Relaxed structures from a DFT study of atomic Cl adsorbed on bare Ni(100)

They can include metastable forms and reference structures, such as a clean host or a free molecule. Learned potentials proposed many of the starting structures, and made any amorphous part.

A slab (ClNi64, net moment 48.6 μB), relaxed in r2SCAN+rVV10 with the first 32 atoms held:
65
Lattice="9.8011 0 0 0 9.8011 0 0 0 22" pbc="T T F"
Ni 1.225 1.225 5
Ni 3.675 1.225 5
Ni 6.126 1.225 5
Ni 8.576 1.225 5
Ni 1.225 3.675 5
Ni 3.675 3.675 5
Ni 6.126 3.675 5
Ni 8.576 3.675 5
Ni 1.225 6.126 5
Ni 3.675 6.126 5
Ni 6.126 6.126 5
Ni 8.576 6.126 5
Ni 1.225 8.576 5
Ni 3.675 8.576 5
Ni 6.126 8.576 5
Ni 8.576 8.576 5
Ni 0 0 6.733
Ni 2.45 0 6.733
Ni 4.901 0 6.733
Ni 7.351 0 6.733
Ni 0 2.45 6.733
Ni 2.45 2.45 6.733
Ni 4.901 2.45 6.733
Ni 7.351 2.45 6.733
Ni 0 4.901 6.733
Ni 2.45 4.901 6.733
Ni 4.901 4.901 6.733
Ni 7.351 4.901 6.733
Ni 0 7.351 6.733
Ni 2.45 7.351 6.733
Ni 4.901 7.351 6.733
Ni 7.351 7.351 6.733
Ni 1.225 1.22 8.486
Ni 3.689 1.24 8.515
Ni 6.126 1.228 8.495
Ni 8.563 1.24 8.515
Ni 1.225 3.676 8.477
Ni 3.677 3.677 8.498
Ni 6.126 3.676 8.498
Ni 8.574 3.677 8.499
Ni 1.225 6.132 8.492
Ni 3.689 6.112 8.517
Ni 6.125 6.124 8.498
Ni 8.562 6.112 8.517
Ni 1.225 8.576 8.487
Ni 3.669 8.577 8.49
Ni 6.126 8.576 8.476
Ni 8.582 8.576 8.491
Ni 0 0.002 10.161
Ni 2.451 0.002 10.161
Ni 4.863 2.412 10.234
Ni 7.389 2.411 10.233
Ni 0.018 2.455 10.156
Ni 2.434 2.455 10.156
Ni 0.017 4.895 10.159
Ni 2.433 4.896 10.159
Ni 4.861 4.94 10.236
Ni 7.388 4.939 10.236
Ni 2.452 7.351 10.161
Ni 4.906 7.369 10.156
Ni 7.345 7.368 10.156
Ni 9.8 7.351 10.162
Ni 4.906 9.786 10.157
Ni 7.346 9.785 10.157
Cl 6.127 3.675 11.792

A slab (ClNi64, net moment 40.8 μB), relaxed in rev-vdW-DF2 with the first 32 atoms held:
65
Lattice="9.8913 0 0 0 9.8913 0 0 0 22.2024" pbc="T T F"
Ni 1.236 1.236 5.046
Ni 3.709 1.236 5.046
Ni 6.182 1.236 5.046
Ni 8.655 1.236 5.046
Ni 1.236 3.709 5.046
Ni 3.709 3.709 5.046
Ni 6.182 3.709 5.046
Ni 8.655 3.709 5.046
Ni 1.236 6.182 5.046
Ni 3.709 6.182 5.046
Ni 6.182 6.182 5.046
Ni 8.655 6.182 5.046
Ni 1.236 8.655 5.046
Ni 3.709 8.655 5.046
Ni 6.182 8.655 5.046
Ni 8.655 8.655 5.046
Ni 0 0 6.795
Ni 2.473 0 6.795
Ni 4.946 0 6.795
Ni 7.419 0 6.795
Ni 0 2.473 6.795
Ni 2.473 2.473 6.795
Ni 4.946 2.473 6.795
Ni 7.419 2.473 6.795
Ni 0 4.946 6.795
Ni 2.473 4.946 6.795
Ni 4.946 4.946 6.795
Ni 7.419 4.946 6.795
Ni 0 7.419 6.795
Ni 2.473 7.419 6.795
Ni 4.946 7.419 6.795
Ni 7.419 7.419 6.795
Ni 3.709 8.655 8.547
Ni 1.248 1.225 8.578
Ni 3.709 1.232 8.565
Ni 6.171 1.225 8.578
Ni 8.655 1.241 8.561
Ni 1.232 3.71 8.561
Ni 3.709 3.709 8.551
Ni 6.186 3.709 8.561
Ni 8.655 3.709 8.567
Ni 1.248 6.194 8.579
Ni 3.709 6.186 8.565
Ni 6.17 6.193 8.579
Ni 8.655 6.177 8.561
Ni 1.24 8.655 8.565
Ni 6.178 8.655 8.565
Ni 8.655 8.655 8.551
Ni 2.44 0.033 10.309
Ni 4.979 0.033 10.308
Ni 0.002 2.471 10.26
Ni 2.476 2.492 10.252
Ni 4.942 2.491 10.252
Ni 7.416 2.47 10.26
Ni 0.002 4.948 10.26
Ni 2.476 4.927 10.252
Ni 4.942 4.927 10.252
Ni 7.416 4.947 10.26
Ni 2.44 7.386 10.31
Ni 4.979 7.386 10.309
Ni 7.437 7.422 10.252
Ni 9.872 7.422 10.252
Ni 7.437 9.888 10.252
Ni 9.873 9.888 10.252
Cl 3.709 8.655 11.817

A slab (ClNi64, net moment 40.9 μB), relaxed in vdW-DF2 with the first 32 atoms held:
65
Lattice="10.2343 0 0 0 10.2343 0 0 0 22.9724" pbc="T T F"
Ni 1.279 1.279 5.221
Ni 3.837 1.279 5.221
Ni 6.397 1.279 5.221
Ni 8.955 1.279 5.221
Ni 1.279 3.837 5.221
Ni 3.837 3.837 5.221
Ni 6.397 3.837 5.221
Ni 8.955 3.837 5.221
Ni 1.279 6.397 5.221
Ni 3.837 6.397 5.221
Ni 6.397 6.397 5.221
Ni 8.955 6.397 5.221
Ni 1.279 8.955 5.221
Ni 3.837 8.955 5.221
Ni 6.397 8.955 5.221
Ni 8.955 8.955 5.221
Ni 0 0 7.031
Ni 2.558 0 7.031
Ni 5.118 0 7.031
Ni 7.676 0 7.031
Ni 0 2.558 7.031
Ni 2.558 2.558 7.031
Ni 5.118 2.558 7.031
Ni 7.676 2.558 7.031
Ni 0 5.118 7.031
Ni 2.558 5.118 7.031
Ni 5.118 5.118 7.031
Ni 7.676 5.118 7.031
Ni 0 7.676 7.031
Ni 2.558 7.676 7.031
Ni 5.118 7.676 7.031
Ni 7.676 7.676 7.031
Ni 3.838 3.838 8.846
Ni 8.955 8.955 8.846
Ni 1.295 1.263 8.881
Ni 3.838 1.273 8.864
Ni 6.381 1.263 8.881
Ni 8.955 1.285 8.856
Ni 1.273 3.838 8.856
Ni 6.402 3.838 8.856
Ni 8.955 3.838 8.864
Ni 1.295 6.413 8.882
Ni 3.838 6.403 8.864
Ni 6.38 6.412 8.881
Ni 8.955 6.39 8.856
Ni 1.285 8.955 8.864
Ni 3.838 8.955 8.856
Ni 6.391 8.955 8.864
Ni 0.001 2.557 10.609
Ni 2.562 2.581 10.601
Ni 5.114 2.58 10.601
Ni 7.674 2.557 10.609
Ni 0.001 5.118 10.609
Ni 2.562 5.095 10.601
Ni 5.114 5.095 10.601
Ni 7.674 5.118 10.609
Ni 7.698 7.679 10.601
Ni 10.211 7.679 10.601
Ni 7.698 10.231 10.601
Ni 10.212 10.231 10.601
Ni 5.168 0.05 10.665
Ni 2.509 0.05 10.666
Ni 2.508 7.627 10.667
Ni 5.167 7.626 10.666
Cl 3.838 8.955 12.312

A slab (ClNi64, net moment 43.4 μB), relaxed in RPBE with the first 32 atoms held:
65
Lattice="10.0491 0 0 0 10.0491 0 0 0 22.5566" pbc="T T F"
Ni 1.256 1.256 5.127
Ni 3.768 1.256 5.127
Ni 6.281 1.256 5.127
Ni 8.793 1.256 5.127
Ni 1.256 3.768 5.127
Ni 3.768 3.768 5.127
Ni 6.281 3.768 5.127
Ni 8.793 3.768 5.127
Ni 1.256 6.281 5.127
Ni 3.768 6.281 5.127
Ni 6.281 6.281 5.127
Ni 8.793 6.281 5.127
Ni 1.256 8.793 5.127
Ni 3.768 8.793 5.127
Ni 6.281 8.793 5.127
Ni 8.793 8.793 5.127
Ni 0 0 6.903
Ni 2.512 0 6.903
Ni 5.025 0 6.903
Ni 7.537 0 6.903
Ni 0 2.512 6.903
Ni 2.512 2.512 6.903
Ni 5.025 2.512 6.903
Ni 7.537 2.512 6.903
Ni 0 5.025 6.903
Ni 2.512 5.025 6.903
Ni 5.025 5.025 6.903
Ni 7.537 5.025 6.903
Ni 0 7.537 6.903
Ni 2.512 7.537 6.903
Ni 5.025 7.537 6.903
Ni 7.537 7.537 6.903
Ni 1.27 1.242 8.719
Ni 6.267 1.242 8.718
Ni 3.769 1.25 8.704
Ni 8.793 1.261 8.698
Ni 1.251 3.769 8.698
Ni 3.768 3.769 8.688
Ni 6.286 3.768 8.698
Ni 8.793 3.769 8.704
Ni 1.27 6.295 8.719
Ni 3.769 6.286 8.704
Ni 6.267 6.294 8.719
Ni 8.793 6.275 8.698
Ni 1.261 8.793 8.704
Ni 3.769 8.793 8.688
Ni 6.276 8.793 8.704
Ni 8.793 8.793 8.688
Ni 0.002 2.51 10.416
Ni 2.516 2.532 10.407
Ni 5.021 2.531 10.407
Ni 7.535 2.51 10.416
Ni 0.002 5.026 10.416
Ni 2.516 5.006 10.407
Ni 5.021 5.005 10.407
Ni 7.535 5.026 10.416
Ni 7.556 7.54 10.407
Ni 10.029 7.541 10.407
Ni 7.556 10.045 10.407
Ni 10.03 10.045 10.407
Ni 2.481 0.032 10.47
Ni 5.057 0.032 10.469
Ni 2.48 7.506 10.471
Ni 5.057 7.505 10.47
Cl 3.768 8.793 12.052

A slab (Ni64, net moment 40.8 μB), relaxed in rev-vdW-DF2 with the first 32 atoms held:
64
Lattice="9.8913 0 0 0 9.8913 0 0 0 22.2024" pbc="T T F"
Ni 1.236 1.236 5.046
Ni 3.709 1.236 5.046
Ni 6.182 1.236 5.046
Ni 8.655 1.236 5.046
Ni 1.236 3.709 5.046
Ni 3.709 3.709 5.046
Ni 6.182 3.709 5.046
Ni 8.655 3.709 5.046
Ni 1.236 6.182 5.046
Ni 3.709 6.182 5.046
Ni 6.182 6.182 5.046
Ni 8.655 6.182 5.046
Ni 1.236 8.655 5.046
Ni 3.709 8.655 5.046
Ni 6.182 8.655 5.046
Ni 8.655 8.655 5.046
Ni 0 0 6.795
Ni 2.473 0 6.795
Ni 4.946 0 6.795
Ni 7.419 0 6.795
Ni 0 2.473 6.795
Ni 2.473 2.473 6.795
Ni 4.946 2.473 6.795
Ni 7.419 2.473 6.795
Ni 0 4.946 6.795
Ni 2.473 4.946 6.795
Ni 4.946 4.946 6.795
Ni 7.419 4.946 6.795
Ni 0 7.419 6.795
Ni 2.473 7.419 6.795
Ni 4.946 7.419 6.795
Ni 7.419 7.419 6.795
Ni 1.236 1.236 8.565
Ni 3.709 1.236 8.565
Ni 6.182 1.236 8.565
Ni 8.655 1.236 8.565
Ni 1.236 3.709 8.565
Ni 3.709 3.709 8.565
Ni 6.182 3.709 8.565
Ni 8.655 3.709 8.565
Ni 1.236 6.182 8.565
Ni 3.709 6.182 8.565
Ni 6.182 6.182 8.565
Ni 8.655 6.182 8.565
Ni 1.236 8.655 8.565
Ni 3.709 8.655 8.565
Ni 6.182 8.655 8.565
Ni 8.655 8.655 8.565
Ni 0 0 10.258
Ni 2.473 0 10.258
Ni 4.946 0 10.258
Ni 7.419 0 10.258
Ni 0 2.473 10.258
Ni 2.473 2.473 10.257
Ni 4.946 2.473 10.257
Ni 7.419 2.473 10.258
Ni 0 4.946 10.258
Ni 2.473 4.946 10.257
Ni 4.946 4.946 10.257
Ni 7.419 4.946 10.258
Ni 0 7.419 10.258
Ni 2.473 7.419 10.258
Ni 4.946 7.419 10.258
Ni 7.419 7.419 10.258

A slab (Ni64, net moment 40.5 μB), relaxed in vdW-DF2 with the first 32 atoms held:
64
Lattice="10.2343 0 0 0 10.2343 0 0 0 22.9724" pbc="T T F"
Ni 1.279 1.279 5.221
Ni 3.837 1.279 5.221
Ni 6.397 1.279 5.221
Ni 8.955 1.279 5.221
Ni 1.279 3.837 5.221
Ni 3.837 3.837 5.221
Ni 6.397 3.837 5.221
Ni 8.955 3.837 5.221
Ni 1.279 6.397 5.221
Ni 3.837 6.397 5.221
Ni 6.397 6.397 5.221
Ni 8.955 6.397 5.221
Ni 1.279 8.955 5.221
Ni 3.837 8.955 5.221
Ni 6.397 8.955 5.221
Ni 8.955 8.955 5.221
Ni 0 0 7.031
Ni 2.558 0 7.031
Ni 5.118 0 7.031
Ni 7.676 0 7.031
Ni 0 2.558 7.031
Ni 2.558 2.558 7.031
Ni 5.118 2.558 7.031
Ni 7.676 2.558 7.031
Ni 0 5.118 7.031
Ni 2.558 5.118 7.031
Ni 5.118 5.118 7.031
Ni 7.676 5.118 7.031
Ni 0 7.676 7.031
Ni 2.558 7.676 7.031
Ni 5.118 7.676 7.031
Ni 7.676 7.676 7.031
Ni 1.28 1.279 8.864
Ni 3.838 1.279 8.868
Ni 6.395 1.279 8.864
Ni 8.955 1.279 8.862
Ni 1.28 3.838 8.864
Ni 3.838 3.838 8.868
Ni 6.395 3.838 8.864
Ni 8.955 3.838 8.861
Ni 1.28 6.397 8.864
Ni 3.838 6.397 8.868
Ni 6.395 6.397 8.865
Ni 8.955 6.397 8.862
Ni 1.28 8.955 8.864
Ni 3.838 8.955 8.868
Ni 6.395 8.955 8.864
Ni 8.955 8.955 8.862
Ni -0.001 0 10.609
Ni 2.558 0 10.611
Ni 5.119 0 10.611
Ni 7.677 0 10.609
Ni -0.001 2.559 10.609
Ni 2.558 2.559 10.611
Ni 5.119 2.559 10.611
Ni 7.677 2.559 10.609
Ni -0.001 5.117 10.609
Ni 2.558 5.117 10.611
Ni 5.119 5.117 10.611
Ni 7.677 5.117 10.609
Ni -0.001 7.676 10.609
Ni 2.558 7.676 10.611
Ni 5.119 7.676 10.611
Ni 7.677 7.676 10.609

A slab (Ni64, net moment 43.1 μB), relaxed in RPBE with the first 32 atoms held:
64
Lattice="10.0491 0 0 0 10.0491 0 0 0 22.5566" pbc="T T F"
Ni 1.256 1.256 5.127
Ni 3.768 1.256 5.127
Ni 6.281 1.256 5.127
Ni 8.793 1.256 5.127
Ni 1.256 3.768 5.127
Ni 3.768 3.768 5.127
Ni 6.281 3.768 5.127
Ni 8.793 3.768 5.127
Ni 1.256 6.281 5.127
Ni 3.768 6.281 5.127
Ni 6.281 6.281 5.127
Ni 8.793 6.281 5.127
Ni 1.256 8.793 5.127
Ni 3.768 8.793 5.127
Ni 6.281 8.793 5.127
Ni 8.793 8.793 5.127
Ni 0 0 6.903
Ni 2.512 0 6.903
Ni 5.025 0 6.903
Ni 7.537 0 6.903
Ni 0 2.512 6.903
Ni 2.512 2.512 6.903
Ni 5.025 2.512 6.903
Ni 7.537 2.512 6.903
Ni 0 5.025 6.903
Ni 2.512 5.025 6.903
Ni 5.025 5.025 6.903
Ni 7.537 5.025 6.903
Ni 0 7.537 6.903
Ni 2.512 7.537 6.903
Ni 5.025 7.537 6.903
Ni 7.537 7.537 6.903
Ni 1.256 1.256 8.704
Ni 3.768 1.256 8.704
Ni 6.281 1.256 8.705
Ni 8.793 1.256 8.705
Ni 1.256 3.768 8.704
Ni 3.768 3.768 8.704
Ni 6.281 3.768 8.704
Ni 8.793 3.768 8.704
Ni 1.256 6.281 8.704
Ni 3.768 6.281 8.704
Ni 6.281 6.281 8.705
Ni 8.793 6.281 8.705
Ni 1.256 8.793 8.704
Ni 3.768 8.793 8.704
Ni 6.281 8.793 8.704
Ni 8.793 8.793 8.704
Ni 0 0 10.416
Ni 2.513 0 10.416
Ni 5.025 0 10.416
Ni 7.537 0 10.416
Ni 0 2.512 10.416
Ni 2.513 2.512 10.416
Ni 5.025 2.512 10.416
Ni 7.537 2.512 10.416
Ni 0 5.025 10.416
Ni 2.513 5.025 10.416
Ni 5.025 5.025 10.416
Ni 7.537 5.025 10.416
Ni 0 7.537 10.416
Ni 2.513 7.537 10.416
Ni 5.025 7.537 10.416
Ni 7.537 7.537 10.416
